Relaxed structures: Al0.1875Ga0.8125N/In0.125Al0.5Ga0.375N on Al0.1875Ga0.8125N(0001)

Each layer is strained to the substrate's lattice, and an alloy is one quasirandom cell.

Bulk In0.125Al0.5Ga0.375N, strained in its (0001) plane (8 Al, 6 Ga, 2 In and 16 N atoms), relaxed in r2SCAN+rVV10:
32
Lattice="6.334 0 0 -3.167 5.4854 0 0 0 10.3432" pbc="T T T"
N 4.762 0.914 0.617
N 0.048 3.622 0.635
N 1.571 0.969 0.65
N 3.123 3.637 0.714
Al 3.176 1.804 1.231
Ga -1.561 4.578 1.246
Al 1.563 4.588 1.247
Al -0.009 1.829 1.261
N 3.185 1.713 3.096
N 1.459 4.614 3.115
N -0.013 1.865 3.17
N -1.458 4.598 3.199
Ga 1.59 0.932 3.803
Ga 4.747 0.903 3.846
Al 0.025 3.656 3.811
In 3.145 3.645 3.864
N 1.59 1.03 5.746
N 0.142 3.627 5.712
N 4.754 0.871 5.841
N 3.05 3.625 5.977
Ga 0.011 1.844 6.457
Ga 3.165 1.81 6.518
In -1.536 4.585 6.525
Al 1.564 4.567 6.501
N 1.522 4.595 8.417
N -0.003 1.833 8.455
N 3.156 1.776 8.486
N -1.553 4.594 8.646
Al 1.567 0.933 9.111
Al 4.751 0.911 9.056
Al 0.01 3.645 9.1
Ga 3.133 3.653 9.095

A superlattice of the two layers (18 Al, 27 Ga, 3 In and 48 N atoms), relaxed in r2SCAN:
96
Lattice="6.334 0 0 -3.167 5.4854 0 0 0 30.9542" pbc="T T T"
N 0.002 3.619 0.572
N 1.589 0.956 0.652
N 4.744 0.953 0.652
N 3.165 3.613 0.793
Al 0 1.833 1.233
Al 3.166 1.813 1.3
Ga -1.563 4.574 1.284
Ga 1.563 4.574 1.29
N 0 1.829 3.136
N 3.168 1.851 3.192
N -1.606 4.55 3.237
N 1.607 4.55 3.24
Ga 1.58 0.916 3.83
Ga 4.755 0.917 3.831
Ga 0 3.644 3.849
Al 3.168 3.645 3.815
N 3.169 3.651 5.721
N 1.581 0.913 5.782
N 4.757 0.913 5.783
N 0.002 3.648 5.797
Ga 0.002 1.822 6.436
Ga 3.169 1.831 6.409
Ga -1.591 4.565 6.412
Ga 1.595 4.564 6.412
N 0.003 1.822 8.386
N 3.17 1.825 8.364
N -1.584 4.57 8.373
N 1.589 4.57 8.373
Ga 1.591 0.912 9.024
Ga 4.749 0.913 9.023
Ga 0.003 3.656 9.015
Ga 3.17 3.65 9.016
N 1.592 0.949 10.992
N 4.749 0.949 10.99
N 0.003 3.618 10.972
N 3.171 3.612 10.967
Al 0.003 1.822 11.567
Al 3.171 1.827 11.59
Ga -1.584 4.566 11.595
Ga 1.591 4.567 11.592
N 0.003 1.824 13.452
N 3.171 1.869 13.491
N 1.624 4.548 13.545
N -1.618 4.547 13.553
Ga 1.582 0.921 14.137
Ga 4.759 0.92 14.136
Ga 0.004 3.641 14.14
Al 3.168 3.646 14.156
N 4.763 0.917 16.094
N 1.577 0.956 16.094
N 0.036 3.623 16.087
N 3.137 3.633 16.066
Al -0.004 1.827 16.699
Al 3.176 1.814 16.659
Ga -1.569 4.57 16.688
Al 1.576 4.577 16.66
N 3.183 1.721 18.527
N 1.467 4.606 18.537
N -0.008 1.865 18.607
N -1.46 4.597 18.639
Ga 1.593 0.933 19.238
Al 0.029 3.657 19.243
Ga 4.747 0.901 19.269
In 3.146 3.645 19.314
N 0.143 3.632 21.148
N 1.591 1.034 21.186
N 4.753 0.874 21.274
N 3.049 3.628 21.425
Ga 0.008 1.848 21.895
Al 1.562 4.572 21.941
Ga 3.166 1.812 21.962
In -1.535 4.589 21.965
N -0.009 1.839 23.896
N 3.154 1.782 23.932
N 1.517 4.603 23.859
N -1.557 4.599 24.088
Al 1.563 0.94 24.55
Al 4.748 0.916 24.505
Al 0.007 3.651 24.542
Ga 3.127 3.66 24.54
N 4.757 0.92 26.413
N 1.564 0.979 26.429
N 0.043 3.628 26.421
N 3.115 3.645 26.503
Al 3.164 1.81 27.018
Ga -1.566 4.59 27.023
Al 1.554 4.592 27.043
Al -0.009 1.837 27.053
N 3.167 1.715 28.883
N 1.448 4.614 28.92
N -0.007 1.872 28.968
N -1.46 4.611 28.966
Ga 1.588 0.922 29.622
Ga 4.738 0.916 29.625
Al 0.001 3.665 29.609
In 3.155 3.654 29.635

A superlattice of the two layers (14 Al, 30 Ga, 4 In and 48 N atoms), relaxed in r2SCAN:
96
Lattice="6.334 0 0 -3.167 5.4854 0 0 0 30.9542" pbc="T T T"
N -0.007 1.835 0.61
N 1.594 4.553 0.607
N 3.155 1.859 0.67
N -1.623 4.553 0.826
Ga 1.569 0.932 1.319
Ga 4.745 0.909 1.269
Ga 0.009 3.65 1.319
Al 3.134 3.653 1.288
N 4.744 0.911 3.22
N 3.14 3.651 3.183
N 1.569 0.922 3.254
N -0.001 3.649 3.256
Ga -1.606 4.564 3.848
Ga -0.015 1.823 3.884
Ga 3.16 1.833 3.861
Ga 1.58 4.571 3.873
N -0.01 1.824 5.823
N 3.163 1.826 5.804
N -1.594 4.57 5.804
N 1.579 4.574 5.819
Ga -0.009 3.657 6.445
Ga 3.162 3.652 6.446
Ga 1.581 0.913 6.45
Ga 4.74 0.916 6.463
N 1.585 0.95 8.409
N 4.744 0.951 8.418
N -0.003 3.619 8.392
N 3.165 3.612 8.386
Al 0 1.824 8.984
Al 3.163 1.828 9.004
Ga -1.59 4.568 9.007
Ga 1.585 4.566 9.007
N 0.005 1.826 10.861
N 3.166 1.87 10.897
N -1.619 4.549 10.951
N 1.622 4.546 10.951
Ga 1.581 0.919 11.536
Ga 4.757 0.92 11.523
Ga 0.001 3.644 11.538
Al 3.17 3.649 11.553
N 1.58 0.916 13.48
N 4.767 0.918 13.46
N 0.004 3.644 13.473
N 3.176 3.655 13.453
Ga 0 1.828 14.132
Ga 3.18 1.815 14.088
Ga -1.566 4.571 14.114
Ga 1.58 4.577 14.089
N 3.187 1.719 16.01
N 1.469 4.607 16.019
N -0.003 1.864 16.094
N -1.453 4.596 16.063
Ga 1.597 0.925 16.69
Ga 4.752 0.9 16.731
Al 0.027 3.659 16.695
In 3.158 3.65 16.757
N 1.596 1.029 18.626
N 0.146 3.631 18.589
N 4.759 0.871 18.719
N 3.055 3.626 18.861
Ga 0.015 1.845 19.328
Ga 3.171 1.81 19.391
In -1.53 4.585 19.399
Al 1.567 4.569 19.373
N 0 1.835 21.315
N 3.16 1.778 21.35
N 1.524 4.598 21.279
N -1.549 4.596 21.51
Al 4.756 0.913 21.911
Ga 3.135 3.656 21.949
Al 1.57 0.936 21.966
Al 0.014 3.646 21.955
N 4.767 0.917 23.804
N 1.573 0.972 23.839
N 0.052 3.622 23.823
N 3.127 3.64 23.902
Al -0.005 1.831 24.446
Al 3.179 1.805 24.409
Ga -1.555 4.581 24.429
Al 1.565 4.591 24.425
N 3.189 1.712 26.265
N -0.011 1.867 26.346
N 1.458 4.618 26.284
N -1.452 4.602 26.371
Ga 1.594 0.934 26.968
Ga 4.748 0.904 27.014
In 3.147 3.647 27.013
Al 0.029 3.66 26.978
N 1.596 1.033 28.905
N 0.145 3.634 28.872
N 4.752 0.871 29.001
N 3.053 3.63 29.111
Ga 0.011 1.846 29.595
Ga 3.167 1.822 29.666
In -1.537 4.586 29.673
Al 1.572 4.566 29.651
